Relaxed surfaces of C2N7Be2B3 (P1)

Miller indices refer to the conventional cell with roughly a = 4.4 Å, b = 9.1 Å, c = 3.5 Å, alpha = 95.8°, beta = 65.3°, gamma = 103.9°. A slab's termination, or an adsorbate's site, needn't be the most stable one. Unless it was free, the lattice is the bulk crystal's, which may come from another functional.

A (001) slab (12 B, 8 Be, 8 C and 28 N atoms), relaxed in r2SCAN+rVV10 with the first 28 atoms held:
56
Lattice="4.382 0 0 2.182 8.8229 0 0 0 23.074" pbc="T T F"
N 0.865 1.166 9.94
Be 3.669 1.292 9.917
B 1.464 2.503 9.925
N 2.904 2.669 9.925
N 5.005 3.681 9.922
C 3.658 3.803 9.929
Be 1.48 5.01 9.931
N 3.059 5.018 9.944
B 3.728 6.318 9.939
N 5.132 6.374 9.95
N 2.943 7.613 9.941
B 5.819 7.587 9.939
C 3.682 8.794 9.935
N 5.025 8.783 9.928
N 2.348 1.162 13.147
Be 0.769 1.288 13.124
B 2.947 2.499 13.132
N 4.386 2.665 13.132
N 2.105 3.676 13.129
C 5.14 3.798 13.136
Be 2.962 5.006 13.138
B 5.211 6.314 13.146
B 2.92 7.583 13.146
N 4.426 7.609 13.148
C 5.164 8.79 13.142
N 6.507 8.779 13.135
N 4.542 5.014 13.151
N 2.232 6.37 13.157
N 3.769 1.167 6.719
Be 2.191 1.293 6.719
B 4.369 2.504 6.704
N 1.427 2.669 6.7
N 3.528 3.681 6.695
C 2.18 3.803 6.699
N 1.581 5.019 6.708
Be 4.384 5.011 6.714
B 2.25 6.32 6.701
N 3.653 6.375 6.698
B 4.341 7.588 6.699
N 5.848 7.613 6.7
C 2.205 8.795 6.705
N 3.548 8.784 6.702
Be 2.25 1.278 16.348
N 3.828 1.152 16.361
B 4.427 2.488 16.359
N 1.485 2.655 16.359
N 3.586 3.667 16.362
C 2.238 3.789 16.367
N 1.64 5.004 16.373
Be 4.443 4.997 16.364
B 2.31 6.305 16.38
N 3.713 6.36 16.392
B 4.4 7.573 16.383
N 5.906 7.599 16.382
C 2.262 8.781 16.372
N 3.606 8.77 16.368
